Relaxed point defects in BeZn3O4 (Pmn21)

Each is one defect in a periodic cell, named by the atoms that it adds and removes. Nearby atoms may have rearranged, and its site needn't be the most stable one. Unless it was free, the lattice is the bulk crystal's, which may come from another functional.

O in place of one Be atom (Be7O33Zn24, charge -4), loosely relaxed in r2SCAN:
64
Lattice="6.1628 5.3505 -5.0105 6.1628 -5.3505 -5.0105 -6.1628 5.3505 -5.0105" pbc="T T T"
O 6.161 4.369 -13.312
Zn 7.734 3.514 -12.551
Zn 4.588 3.518 -12.544
O 3.045 6.315 -10.895
O 1.681 3.456 -10.575
O 4.827 3.685 -10.581
O 7.509 3.688 -10.584
O 6.161 0.614 -10.522
O 1.446 9.108 -10.394
Zn 4.611 1.771 -10.208
Zn 7.706 1.775 -10.205
Zn 1.374 7.105 -10.165
Zn 1.549 1.698 -9.954
Be 6.167 4.436 -10.012
Zn 3.092 4.551 -9.986
Be 0 9.777 -9.943
O -0.008 5.869 -9.842
O 6.163 -1.01 -8.366
O 6.166 4.434 -8.408
O 4.209 1.66 -8.307
O 8.112 1.66 -8.307
O 3.096 -0.7 -7.991
O 9.229 -0.696 -7.992
O -1.666 1.588 -7.993
O 1.664 1.586 -7.997
O 3.179 4.64 -8.017
O -1.798 7.02 -7.999
O 1.79 7.014 -8.004
Zn 6.159 0.812 -7.883
Zn -0.005 5.975 -7.896
O 0 4.09 -7.81
Zn -0.001 0.777 -7.462
Be 3.057 0.867 -7.542
Be 9.265 0.87 -7.543
Zn 4.712 3.43 -7.457
Zn 7.618 3.43 -7.452
Zn -1.692 3.493 -7.473
Zn 1.696 3.49 -7.474
Be 3.115 6.217 -7.496
Zn 4.636 -1.801 -7.429
Zn 7.689 -1.799 -7.43
O 6.163 2.241 -6.741
O 3.116 0.964 -5.886
O -3.11 6.2 -5.888
O 3.106 6.21 -5.889
O 4.496 -1.893 -5.561
O 6.161 -4.722 -5.499
O -0.001 0.66 -5.51
O -1.4 3.587 -5.445
O 1.405 3.588 -5.444
O 4.717 3.759 -5.386
Zn 4.78 1.762 -5.152
Be 0.002 4.378 -5.063
Zn 3.081 -0.8 -4.976
Zn -1.57 1.713 -4.974
Zn 1.568 1.712 -4.975
Zn 4.61 -3.653 -4.94
Zn -3.027 4.527 -4.936
Zn 3.028 4.534 -4.935
O 2.987 -0.71 -3.008
O -1.674 1.65 -3.023
O 1.669 1.648 -3.024
Zn -0.002 0.759 -2.454
Be 3.043 0.867 -2.484

O in place of one Be atom (Be7O33Zn24, charge +1, atomic moments summing to 0.9 μB), loosely relaxed in r2SCAN:
64
Lattice="6.1628 5.3505 -5.0105 6.1628 -5.3505 -5.0105 -6.1628 5.3505 -5.0105" pbc="T T T"
O 6.159 4.388 -13.403
Zn 4.598 3.612 -12.529
Zn 7.721 3.61 -12.534
O 3.086 6.302 -10.895
O 6.16 0.641 -10.567
O 1.681 3.436 -10.633
O 4.827 3.632 -10.575
O 7.515 3.642 -10.574
O 1.384 9.03 -10.573
Zn 1.553 1.632 -10.003
Zn 4.615 1.761 -10.024
Zn 7.693 1.768 -10.017
Be 6.165 4.419 -10.031
Zn 3.16 4.547 -10.045
Zn 1.599 7.173 -10.022
O 0.171 4.588 -9.726
O 6.162 -0.949 -8.385
O 6.164 4.409 -8.392
O 0.001 4.462 -8.375
O 3.086 -0.635 -8.071
O 9.234 -0.636 -8.076
O -1.706 1.687 -8.067
O 4.444 1.706 -8.054
O 3.082 4.717 -8.079
O 1.71 7.058 -8.062
O 1.687 1.688 -8.045
O 7.861 1.701 -8.049
O -1.718 7.055 -8.04
Zn 6.15 0.82 -7.553
Zn 4.616 -1.764 -7.546
Zn 7.712 -1.779 -7.546
Zn -0.014 0.794 -7.526
Be 3.082 0.915 -7.514
Be 9.229 0.913 -7.519
Zn -1.664 3.53 -7.513
Zn 1.67 3.538 -7.504
Zn 4.629 3.599 -7.53
Zn 7.694 3.597 -7.526
Be -3.085 6.261 -7.508
Zn 0.002 6.337 -7.466
Be 3.082 6.276 -7.519
O 3.056 0.963 -5.883
O -3.051 6.246 -5.885
O 3.053 6.283 -5.888
O 6.158 -4.731 -5.571
O 4.513 -1.853 -5.622
O -0.006 0.633 -5.565
O 6.121 0.926 -5.572
O -1.355 3.639 -5.586
O 1.36 3.65 -5.579
O 4.768 3.68 -5.563
Zn 4.628 -3.674 -5.021
Zn 3.003 -0.779 -5.025
Zn -1.517 1.752 -5.013
Zn 1.5 1.76 -5.02
Zn 4.516 1.839 -4.98
Be 0 4.43 -5.031
Be 6.157 4.422 -5.016
Zn -3.06 4.513 -5.016
Zn 3.06 4.538 -5.023
O 3.08 -0.645 -3.066
O -1.71 1.695 -3.056
O 1.713 1.682 -3.065
Zn 0.003 0.822 -2.53

O in place of one Be atom (Be7O33Zn24, charge -1, atomic moments summing to 0.9 μB), loosely relaxed in r2SCAN:
64
Lattice="6.1628 5.3505 -5.0105 6.1628 -5.3505 -5.0105 -6.1628 5.3505 -5.0105" pbc="T T T"
O 6.159 4.375 -13.397
Zn 4.586 3.6 -12.535
Zn 7.748 3.617 -12.543
O 3.092 6.316 -10.905
O 1.663 3.463 -10.649
O 4.807 3.658 -10.585
O 7.475 3.656 -10.596
O 1.4 9.048 -10.551
O 6.161 0.658 -10.531
Zn 4.598 1.788 -10.061
Zn 7.734 1.794 -10.069
Zn 1.53 1.686 -10.032
Be 6.147 4.418 -10.034
Zn 3.093 4.551 -10.046
Zn 1.54 7.11 -10.021
O 0.3 4.81 -9.389
O 6.137 -0.974 -8.414
O 6.164 4.39 -8.388
O 3.092 -0.628 -8.092
O 9.226 -0.647 -8.066
O -1.696 1.648 -8.064
O 1.68 1.67 -8.056
O 4.389 1.728 -8.121
O 7.924 1.718 -8.124
O 3.115 4.7 -8.079
O -1.71 7.039 -8.061
O 1.727 7.065 -8.052
O 0.038 4.363 -8.024
Zn 6.155 0.834 -7.687
Zn -1.677 3.516 -7.568
Zn 4.618 -1.759 -7.473
Zn 7.675 -1.76 -7.519
Zn -0.008 0.788 -7.532
Be 3.075 0.914 -7.542
Be 9.239 0.909 -7.53
Zn 1.725 3.515 -7.458
Zn 4.642 3.567 -7.491
Zn 7.687 3.561 -7.49
Zn 0.017 6.3 -7.464
Be 3.096 6.256 -7.524
O 3.045 0.97 -5.901
O 6.147 1.15 -5.853
O -3.058 6.248 -5.902
O 3.042 6.222 -5.909
O 6.155 -4.733 -5.571
O 4.433 -1.882 -5.609
O -0.012 0.633 -5.563
O -1.366 3.632 -5.6
O 1.367 3.625 -5.531
O 4.756 3.697 -5.538
Zn 4.613 -3.655 -5.038
Zn 3.016 -0.794 -5.036
Zn 1.503 1.737 -5.005
Zn -1.525 1.759 -5.02
Zn 4.594 1.765 -5.023
Be -0.011 4.415 -5.039
Be 6.161 4.416 -5.016
Zn -3.052 4.513 -5.03
Zn 3.059 4.517 -5.003
O 3.048 -0.647 -3.064
O -1.703 1.68 -3.071
O 1.704 1.679 -3.06
Zn -0.005 0.815 -2.529
Be 3.07 0.904 -2.508

O in place of one Be atom (Be7O33Zn24, charge -3, atomic moments summing to 0.9 μB), loosely relaxed in r2SCAN:
64
Lattice="6.1628 5.3505 -5.0105 6.1628 -5.3505 -5.0105 -6.1628 5.3505 -5.0105" pbc="T T T"
O 6.162 4.381 -13.324
Zn 4.572 3.561 -12.553
Zn 7.753 3.562 -12.552
O 3.045 6.307 -10.898
O 6.162 0.626 -10.572
O 1.677 3.467 -10.592
O 4.826 3.683 -10.591
O 7.5 3.683 -10.591
O 1.444 9.096 -10.414
Zn 4.601 1.787 -10.192
Zn 7.723 1.787 -10.192
Zn 1.434 7.076 -10.072
Zn 1.539 1.702 -9.975
Be 6.163 4.409 -9.998
Zn 3.103 4.539 -9.989
Be 0 9.781 -9.95
O 0 5.793 -9.728
O 6.162 -1.02 -8.405
O 6.162 4.347 -8.364
O 4.281 1.68 -8.274
O 8.043 1.679 -8.273
O 3.116 -0.675 -8.026
O 9.209 -0.675 -8.026
O -1.676 1.61 -8.005
O 1.674 1.609 -8.005
O 0 4.197 -7.982
O 3.176 4.645 -8.022
O -1.793 7.041 -8.011
O 1.791 7.041 -8.011
Zn 6.162 0.795 -7.882
Zn -0.001 6.076 -7.69
Zn -0.001 0.784 -7.458
Be 3.077 0.884 -7.546
Be 9.247 0.884 -7.546
Zn -1.664 3.521 -7.523
Zn 1.663 3.521 -7.524
Be 3.125 6.219 -7.503
Zn 4.636 -1.807 -7.45
Zn 7.689 -1.807 -7.45
Zn 4.708 3.411 -7.393
Zn 7.617 3.411 -7.393
O 6.162 2.003 -6.49
O 3.117 0.956 -5.888
O -3.099 6.216 -5.892
O 3.098 6.216 -5.892
O 4.487 -1.882 -5.581
O 6.162 -4.727 -5.519
O 0 0.638 -5.495
O -1.382 3.591 -5.514
O 1.382 3.592 -5.514
O 4.718 3.745 -5.403
Zn 4.729 1.724 -5.061
Be 0 4.373 -5.076
Zn 4.622 -3.648 -4.965
Zn 3.059 -0.812 -4.979
Zn -1.562 1.721 -4.991
Zn 1.562 1.721 -4.991
Zn -3.014 4.525 -4.968
Zn 3.014 4.525 -4.969
O 2.985 -0.706 -3.012
O -1.668 1.644 -3.04
O 1.666 1.644 -3.04
Zn -0.001 0.737 -2.479
Be 3.036 0.868 -2.492

Zn in place of one O atom (Be8O31Zn25, charge +4), relaxed in r2SCAN:
64
Lattice="6.1628 5.3505 -5.0105 6.1628 -5.3505 -5.0105 -6.1628 5.3505 -5.0105" pbc="T T T"
O 6.276 4.502 -13.273
Zn 7.746 3.239 -12.664
Zn 4.581 3.489 -12.547
Zn 5.245 5.929 -12.396
O 3.148 6.327 -10.971
O 3.119 0.992 -10.868
O 7.591 3.737 -10.684
O 6.185 0.681 -10.617
O 1.41 3.726 -10.58
O 4.833 3.688 -10.613
O 1.399 9.013 -10.494
Zn 1.486 1.843 -10.432
Zn 7.704 1.787 -10.065
Zn 3.132 4.563 -10.059
Zn 1.532 7.072 -10.145
Zn 4.683 1.799 -10.05
Be 6.159 4.403 -10.002
Be 0.055 9.824 -9.989
O 6.172 -0.926 -8.412
O -0.009 4.354 -8.421
O 6.193 4.426 -8.414
O -1.931 1.881 -8.202
O 1.705 6.831 -8.184
O 9.333 -0.561 -8.084
O 4.538 1.745 -8.075
O 7.791 1.784 -8.105
O 3.184 4.66 -8.095
O -1.733 7.034 -8.107
O 3.039 -0.568 -8.036
Zn 4.673 -1.79 -7.555
Zn 7.765 -1.633 -7.554
Zn 6.235 0.815 -7.552
Be 9.099 1.043 -7.597
Zn -0.077 6.138 -7.561
Be 3.131 6.222 -7.564
Zn 4.695 3.614 -7.462
Zn 7.708 3.645 -7.472
Zn -1.566 3.658 -7.496
Zn 1.553 3.959 -7.452
Be -3.085 6.289 -7.511
Be 3.623 0.764 -7.401
Zn 1.451 0.124 -6.898
O 3.018 0.987 -5.948
O 3.068 6.327 -5.946
O 4.804 -1.655 -5.618
O 0.038 0.697 -5.632
O 6.124 0.65 -5.597
O -1.36 3.707 -5.55
O 1.41 3.706 -5.569
O 6.166 -4.685 -5.541
O 4.846 3.685 -5.488
Zn 4.622 -3.543 -5.111
Zn -3.069 4.572 -5.053
Be 6.166 -0.904 -5.047
Zn 4.672 1.807 -5.027
Zn -1.571 1.867 -4.996
Be 0.003 4.489 -5.029
Zn 3.148 4.6 -5.042
Zn 3.169 -0.87 -4.916
Zn 1.525 1.924 -4.875
O -1.71 1.706 -3.076
O 3.054 -0.594 -3.025
O 1.691 1.765 -2.964
Zn -0.028 0.809 -2.547

Zn in place of one O atom (Be8O31Zn25, charge -2), loosely relaxed in r2SCAN:
64
Lattice="6.1628 5.3505 -5.0105 6.1628 -5.3505 -5.0105 -6.1628 5.3505 -5.0105" pbc="T T T"
O 6.075 4.415 -13.449
Zn 4.583 3.59 -12.529
Zn 7.632 3.77 -12.495
Be 3.096 6.28 -12.52
O 9.253 1.027 -10.882
O 3.041 6.295 -10.898
O 1.282 3.659 -10.736
O 4.734 3.58 -10.589
O 6.068 0.697 -10.548
O 7.472 3.641 -10.533
O 1.367 8.984 -10.538
Zn 1.469 1.692 -10.182
Zn 2.986 4.443 -10.062
Zn 7.642 1.743 -10.042
Be 6.054 4.343 -9.965
Be 0.025 4.431 -9.992
Zn 4.452 1.743 -9.941
Zn 1.573 7.118 -9.927
O 6.149 -0.94 -8.329
O 5.995 4.194 -8.341
O 0.038 4.481 -8.34
O 3.081 5.089 -8.226
O 9.233 -0.636 -8.051
O -1.739 1.695 -8.053
O 7.942 1.723 -8.091
O -1.756 7.053 -8.11
O 3.165 -0.751 -8.041
O 4.705 1.447 -7.981
Zn 2.035 2.008 -7.983
O 1.648 7.218 -7.967
Zn 7.733 -1.893 -7.681
Zn 4.229 3.459 -7.577
Zn 0.034 0.887 -7.53
Zn -1.479 3.568 -7.505
Zn 7.63 3.579 -7.496
Zn -0.065 6.275 -7.498
Be 3.096 6.476 -7.523
Zn 4.731 -1.814 -7.402
Zn 6.428 0.749 -7.419
Be 3.689 0.507 -7.314
Zn 1.668 4.113 -7.281
O -3.095 6.229 -6.031
O 3.234 0.754 -5.86
O 4.773 3.636 -5.597
O 4.794 -1.715 -5.453
O 6.209 0.656 -5.478
O -1.382 3.669 -5.527
O -0.117 0.545 -5.413
Zn 1.478 1.794 -5.42
O 1.358 3.848 -5.348
Be 6.131 4.418 -5.076
Zn 4.717 -3.644 -4.987
Zn -1.567 1.761 -5.035
Zn 4.659 1.788 -5.031
Zn -3.099 4.554 -5.04
Zn 3.148 4.58 -5.005
Zn 3.029 -0.945 -4.945
Be -0.06 4.499 -4.936
O 1.694 1.6 -3.28
O -1.685 1.795 -3.056
O 3.07 -0.736 -3.032
Zn -0.039 0.708 -2.729
Be 3.045 0.865 -2.631
O -0.058 0.568 -0.753

Zn in place of one O atom (Be8O31Zn25, charge -4), loosely relaxed in r2SCAN:
64
Lattice="6.1628 5.3505 -5.0105 6.1628 -5.3505 -5.0105 -6.1628 5.3505 -5.0105" pbc="T T T"
O 6.176 4.39 -13.302
Zn 4.597 3.653 -12.447
Zn 7.754 3.652 -12.424
Be 3.042 6.229 -12.448
O 1.413 3.761 -11.016
O 9.45 1.042 -10.796
O 2.95 6.249 -10.793
O 2.844 1.094 -10.749
O 6.161 0.69 -10.572
O 4.767 3.714 -10.48
O 7.592 3.719 -10.46
O 1.333 8.896 -10.45
Zn 4.542 1.795 -10.138
Zn 7.784 1.795 -10.143
Be 6.175 4.43 -9.929
Zn 2.918 4.484 -9.891
Be -0.004 9.725 -9.925
Zn 1.321 2.028 -9.797
Zn 1.364 6.957 -9.826
Zn -0.088 4.105 -8.973
O 6.188 -0.875 -8.399
O 6.146 4.342 -8.302
O 7.977 1.737 -8.153
O 3.052 -0.604 -8.11
O 9.297 -0.596 -8.125
O 4.36 1.736 -8.143
Zn 4.52 -1.835 -7.913
Zn 7.846 -1.836 -7.908
Zn 6.167 1.052 -7.94
O 3.193 4.741 -7.894
O 1.882 7.146 -7.872
O -1.912 7.152 -7.853
O -1.746 1.582 -7.773
O 1.771 1.597 -7.755
Zn -0.015 6.037 -7.637
Zn 0.012 0.851 -7.487
Zn 1.562 3.606 -7.454
Be 3.139 0.87 -7.421
Zn 4.621 3.524 -7.409
Zn 7.661 3.509 -7.406
Zn -1.671 3.598 -7.408
Be 3.207 6.308 -7.429
Be 6.222 -0.81 -6.253
O 4.891 -1.625 -6.031
O 6.192 0.735 -6.05
O 3.239 0.85 -5.762
O 6.148 -4.78 -5.473
O 0.009 0.612 -5.49
O 4.823 3.529 -5.443
O -1.435 3.669 -5.409
O 1.427 3.654 -5.442
Zn -1.578 1.681 -5.103
Zn 1.613 1.664 -5.102
Zn -3.227 4.62 -5.061
Zn 3.205 4.584 -5.074
Be 0.005 4.456 -5.031
Zn 4.783 -3.36 -4.807
Zn 3.342 -0.905 -4.803
Zn 4.819 1.57 -4.802
O -1.633 1.609 -3.124
O 1.607 1.624 -3.117
O 2.891 -0.578 -2.781
Zn -0.008 0.775 -2.403
Be 2.918 0.983 -2.374

Zn in place of one O atom (Be8O31Zn25, charge +3, atomic moments summing to 0.6 μB), loosely relaxed in r2SCAN:
64
Lattice="6.1628 5.3505 -5.0105 6.1628 -5.3505 -5.0105 -6.1628 5.3505 -5.0105" pbc="T T T"
O 6.242 4.51 -13.313
Zn 4.585 3.446 -12.55
Zn 7.738 3.44 -12.523
Zn 5.18 5.856 -12.358
O 3.098 1.007 -10.855
O 3.14 6.323 -10.943
O 6.18 0.65 -10.6
O 1.394 3.693 -10.568
O 4.827 3.698 -10.614
O 7.576 3.671 -10.591
O 1.393 9.034 -10.523
Zn 1.503 1.822 -10.157
Zn 4.692 1.794 -10.055
Zn 7.703 1.764 -10.055
Zn 1.552 7.121 -10.069
Be 6.212 4.42 -10.045
Zn 3.109 4.556 -10.044
Be 0.036 9.821 -10
O 6.174 -0.957 -8.404
O 0.001 4.367 -8.412
O 6.173 4.462 -8.427
O -1.941 1.861 -8.179
O 9.319 -0.586 -8.071
O 3.05 -0.547 -8.055
O 4.584 1.736 -8.065
O 7.787 1.768 -8.083
O 3.103 4.659 -8.08
O -1.701 6.996 -8.093
O 1.721 6.992 -8.112
Zn 4.659 -1.819 -7.551
Be 9.085 1.033 -7.573
Zn 0.014 6.135 -7.552
Zn 7.755 -1.696 -7.528
Zn 1.411 0.752 -7.465
Zn 6.257 0.778 -7.527
Zn 4.67 3.641 -7.494
Zn 7.686 3.642 -7.497
Zn -1.568 3.661 -7.517
Zn 1.539 3.667 -7.527
Be 3.09 6.238 -7.541
Be -3.088 6.28 -7.503
Be 3.683 0.734 -7.378
O 3.056 0.972 -5.958
O 3.083 6.307 -5.918
O 0.093 0.674 -5.707
O 4.782 -1.638 -5.611
O 6.165 0.659 -5.57
O -1.359 3.675 -5.556
O 1.403 3.658 -5.585
O 6.167 -4.67 -5.532
O 4.831 3.679 -5.511
Zn 4.62 -3.531 -5.091
Zn -3.057 4.561 -5.073
Zn 3.111 4.565 -5.053
Be 6.161 -0.901 -5.035
Zn 3.093 -0.836 -4.967
Zn -1.512 1.821 -4.999
Zn 4.68 1.798 -5.02
Be 0.009 4.455 -5.036
Zn 1.541 1.846 -4.915
O -1.703 1.679 -3.074
O 3.049 -0.603 -3.033
O 1.715 1.746 -3.006
Zn 0.009 0.832 -2.511

Zn in place of one O atom (Be8O31Zn25, charge -1, atomic moments summing to 0.6 μB), loosely relaxed in r2SCAN:
64
Lattice="6.1628 5.3505 -5.0105 6.1628 -5.3505 -5.0105 -6.1628 5.3505 -5.0105" pbc="T T T"
O 6.094 4.37 -13.447
Zn 4.572 3.598 -12.535
Zn 7.657 3.708 -12.508
Be 3.092 6.288 -12.528
O 9.238 0.986 -10.907
O 3.052 6.303 -10.906
O 1.302 3.619 -10.655
O 6.1 0.67 -10.562
O 4.744 3.603 -10.592
O 1.364 8.983 -10.554
O 7.49 3.631 -10.547
Zn 1.387 1.672 -10.063
Zn 3.006 4.475 -10.093
Zn 4.527 1.744 -10.003
Zn 7.658 1.739 -10.043
Be 0.014 4.424 -9.987
Be 6.092 4.371 -10.016
Zn 1.557 7.113 -9.965
O 6.032 4.263 -8.385
O 6.144 -0.92 -8.321
O 0.012 4.492 -8.343
O 3.121 5.024 -8.231
O 9.226 -0.627 -8.059
O -1.735 1.707 -8.06
O 7.93 1.735 -8.091
O -1.775 7.053 -8.072
O 3.167 -0.764 -8.047
O 4.625 1.502 -8.024
O 1.664 7.165 -8.002
Zn 2.082 2.032 -7.895
Zn 0.045 0.864 -7.651
Zn 7.723 -1.842 -7.608
Zn 4.315 3.521 -7.563
Zn 6.377 0.797 -7.455
Zn -1.499 3.582 -7.505
Zn 7.637 3.596 -7.512
Zn -0.064 6.282 -7.515
Be 3.107 6.441 -7.549
Zn 4.728 -1.837 -7.421
Be 3.688 0.486 -7.316
Zn 1.64 4.128 -7.302
O 3.185 0.777 -5.877
O -3.144 6.281 -5.933
O -0.044 0.584 -5.564
O 4.78 3.606 -5.592
O 4.785 -1.715 -5.472
O 6.189 0.641 -5.511
O -1.388 3.67 -5.529
O 1.34 3.784 -5.364
Zn 1.514 1.791 -5.232
Zn -1.529 1.749 -5.073
Be 6.129 4.391 -5.069
Zn 4.667 -3.64 -5.004
Zn 4.645 1.763 -5.007
Zn -3.101 4.541 -5.042
Zn 3.135 4.541 -5.014
Zn 3.033 -0.938 -4.934
Be -0.063 4.477 -4.936
O 1.678 1.633 -3.196
O -1.68 1.774 -3.091
O 3.065 -0.695 -3.008
Zn -0.039 0.735 -2.672
Be 3.027 0.892 -2.558
O -0.089 0.551 -0.72

Be in place of one O atom (Be9O31Zn24, charge +2), loosely relaxed in r2SCAN:
64
Lattice="6.1628 5.3505 -5.0105 6.1628 -5.3505 -5.0105 -6.1628 5.3505 -5.0105" pbc="T T T"
O 6.065 4.586 -13.337
Zn 7.464 3.385 -12.95
Zn 4.527 3.647 -12.554
O 9.238 0.976 -10.92
O 3.142 6.326 -10.899
O 3.018 1.017 -10.821
O 7.593 3.84 -10.68
O 1.38 3.695 -10.561
O 4.838 3.678 -10.578
O 6.155 0.715 -10.54
O 1.325 8.988 -10.411
Zn 7.73 1.783 -10.052
Zn 1.527 7.008 -10.1
Zn 1.433 1.809 -9.999
Zn 4.598 1.78 -10.021
Zn 3.091 4.551 -10.043
Be 6.18 4.178 -9.94
O -0.084 4.395 -8.386
O 6.188 4.38 -8.398
O 6.105 -0.907 -8.348
O 9.18 -0.597 -8.074
O -1.74 1.746 -8.076
O 7.846 1.769 -8.072
O 3.082 4.695 -8.076
O 1.648 6.924 -8.103
O 4.43 1.742 -8.031
O 1.673 1.755 -8.034
O -1.765 7.084 -8.042
O 2.891 -0.632 -7.865
Zn 4.572 -1.794 -7.559
Be 3.069 1.104 -7.592
Zn 7.673 -1.746 -7.532
Zn 6.158 0.849 -7.536
Be 9.232 0.954 -7.534
Zn 4.603 3.645 -7.483
Zn 1.513 3.664 -7.511
Zn -0.097 6.135 -7.501
Be -3.149 6.34 -7.457
Be 3.075 6.254 -7.55
Zn -1.528 3.554 -7.361
Zn 7.676 3.599 -7.387
Zn -0.082 0.961 -7.282
Be 2.184 -0.407 -6.455
O 2.908 0.833 -5.823
O 4.814 -1.724 -5.59
O 6.076 0.657 -5.561
O 1.319 3.693 -5.541
O 4.74 3.66 -5.519
O -1.44 3.714 -5.431
Zn -1.361 1.701 -5.096
Zn 1.187 1.76 -5.069
Zn 4.636 -3.624 -5.011
Be 6.176 -0.919 -5.024
Zn 4.571 1.788 -5
Be -0.032 4.482 -4.964
Be 6.082 4.502 -4.986
Zn -3.136 4.582 -5.018
Zn 3.016 4.556 -5.03
Zn 3.463 -0.831 -4.631
O -1.746 1.696 -3.125
O 1.668 1.72 -3.105
O 3.057 -0.627 -2.837
Zn -0.032 0.857 -2.566
O -0.019 0.646 -0.61

Be in place of one O atom (Be9O31Zn24, charge +4), loosely relaxed in r2SCAN:
64
Lattice="6.1628 5.3505 -5.0105 6.1628 -5.3505 -5.0105 -6.1628 5.3505 -5.0105" pbc="T T T"
O 6.216 4.432 -13.24
Zn 4.607 3.48 -12.533
Zn 7.792 3.601 -12.487
O 3.048 6.352 -10.874
O 1.305 3.581 -10.583
Zn 1.372 1.699 -10.471
O 7.511 3.611 -10.531
O 1.298 8.971 -10.517
O 4.723 3.533 -10.384
Zn 4.621 1.492 -10.209
Zn 2.958 4.552 -10.245
Zn 7.71 1.712 -10.06
Be 6.172 4.359 -10.015
Zn 1.445 7.087 -10.038
Be 0.016 9.715 -9.843
Be 4.556 3.386 -8.685
O 6.134 -0.918 -8.431
O 0.016 4.348 -8.41
O 5.945 4.248 -8.303
O 4.428 1.84 -8.2
O 3.284 4.455 -8.188
O 3.116 -0.596 -8.108
O -1.785 1.727 -8.078
O 7.85 1.693 -8.097
O 1.72 7.035 -8.068
O -1.722 6.978 -8.031
O 9.25 -0.659 -7.881
Zn 7.639 -1.742 -7.567
Zn 6.169 0.86 -7.573
Zn -1.599 3.629 -7.553
Zn -0.002 6.163 -7.602
Be 3.065 6.382 -7.56
Zn 4.634 -1.765 -7.535
Be 3.465 0.796 -7.483
Be 9.171 0.963 -7.492
Zn 7.65 3.552 -7.486
Zn 1.59 3.894 -7.468
Zn -0.416 0.671 -7.333
Zn 4.63 4.658 -6.731
O 3.095 0.936 -5.982
O 3.114 6.109 -5.943
O -3.177 6.204 -5.915
O 4.739 -1.732 -5.575
O 6.122 0.591 -5.612
O 1.359 3.593 -5.596
O -1.395 3.653 -5.591
O 0.068 5.924 -5.642
O -0.039 0.592 -5.45
O 4.724 3.618 -5.181
Zn 1.553 1.719 -5.117
Zn -3.134 4.436 -5.055
Be -0.032 4.394 -5.057
Zn 4.575 -3.584 -5.01
Be 6.107 -0.964 -5.043
Zn 3.055 -0.841 -5.033
Zn 4.627 1.697 -5.011
Zn -1.591 1.818 -5.013
Zn 2.923 4.456 -4.78
O 2.986 -0.678 -3.087
O 1.727 1.717 -3.11
O -1.708 1.678 -3.046
Zn 0.061 0.862 -2.807
Be 3.06 0.855 -2.554
O -0.137 0.53 -0.639

Be in place of one O atom (Be9O31Zn24, charge -2), loosely relaxed in r2SCAN:
64
Lattice="6.1628 5.3505 -5.0105 6.1628 -5.3505 -5.0105 -6.1628 5.3505 -5.0105" pbc="T T T"
O 6.166 4.454 -13.36
Zn 4.64 3.647 -12.483
Zn 7.692 3.644 -12.484
Be 3.043 6.284 -12.487
O 2.996 0.964 -10.846
O 9.331 0.96 -10.848
O 3.008 6.299 -10.842
O 4.773 3.701 -10.505
O 7.555 3.7 -10.505
O 1.232 3.806 -10.468
O 1.366 8.978 -10.517
O 6.163 0.612 -10.436
Zn 4.604 1.781 -10.135
Zn 7.724 1.779 -10.136
Be 6.164 4.431 -9.955
Be 0.002 9.768 -9.983
Zn 1.479 1.795 -9.918
Zn 3.049 4.552 -9.942
Zn 1.427 7.055 -9.936
Be 0.003 4.103 -9.317
O 6.163 4.34 -8.318
O 4.365 1.768 -8.146
O 7.962 1.77 -8.147
O 6.164 -0.965 -7.977
O 3.098 -0.63 -8.022
O 9.236 -0.624 -8.02
O -1.773 1.679 -7.972
O 1.779 1.671 -7.974
O 2.921 4.645 -7.953
O -1.797 7.137 -7.96
O 1.791 7.129 -7.962
Zn 6.164 1.135 -7.914
Zn -0.002 5.983 -7.823
Zn 4.444 -1.939 -7.618
Zn 7.889 -1.928 -7.609
Zn 0.002 0.917 -7.524
Be 3.122 0.929 -7.476
Zn 4.533 3.6 -7.47
Zn 7.794 3.602 -7.472
Be -3.061 6.234 -7.465
Be 3.058 6.228 -7.466
Zn -1.238 3.587 -7.392
Zn 1.24 3.578 -7.396
Be 6.159 -0.711 -6.309
O 6.164 0.816 -5.993
O 3.156 0.946 -5.83
O 6.163 -4.726 -5.52
O 4.939 -1.548 -5.454
O 0.001 0.619 -5.528
O 4.801 3.626 -5.505
O -1.369 3.659 -5.339
O 1.372 3.658 -5.34
Zn -1.55 1.712 -5.044
Zn 1.553 1.712 -5.041
Zn -3.124 4.544 -4.995
Zn 3.127 4.541 -4.993
Zn 4.682 -3.556 -4.907
Zn 3.119 -0.804 -4.932
Zn 4.736 1.701 -4.922
Be 0.002 4.43 -4.881
O -1.713 1.549 -3.065
O 1.708 1.56 -3.059
O 3.239 -0.699 -2.94
Zn -0.001 0.768 -2.465
